Relaxed crystal structures

Rh5Al2As (Pbam), relaxed in r2SCAN:
{"group": "Pbam", "cell": {"a": 5.365, "b": 10.124, "c": 4.038}, "sites": [["Rh", "2a", 0, 0, 0], ["Rh", "4g", 0.1327, 0.2738, 0], ["Rh", "4h", 0.1681, 0.6051, 0.5], ["Al", "4h", 0.1216, 0.8532, 0.5], ["As", "2c", 0, 0.5, 0]]}

CeRh2As2 (P4/nmm), relaxed in r2SCAN:
{"group": "P4/nmm", "origin": 2, "cell": {"a": 4.324, "c": 9.777}, "sites": [["Ce", "2c", 0.25, 0.25, 0.2557], ["Rh", "2a", 0.75, 0.25, 0], ["Rh", "2c", 0.25, 0.25, 0.6167], ["As", "2b", 0.75, 0.25, 0.5], ["As", "2c", 0.25, 0.25, 0.8659]]}

Rh5Ga2As (Pbam), relaxed in r2SCAN:
{"group": "Pbam", "cell": {"a": 5.455, "b": 10.184, "c": 4.015}, "sites": [["Rh", "2a", 0, 0, 0], ["Rh", "4g", 0.1374, 0.2761, 0], ["Rh", "4h", 0.1673, 0.6033, 0.5], ["Ga", "4h", 0.1122, 0.8501, 0.5], ["As", "2c", 0, 0.5, 0]]}
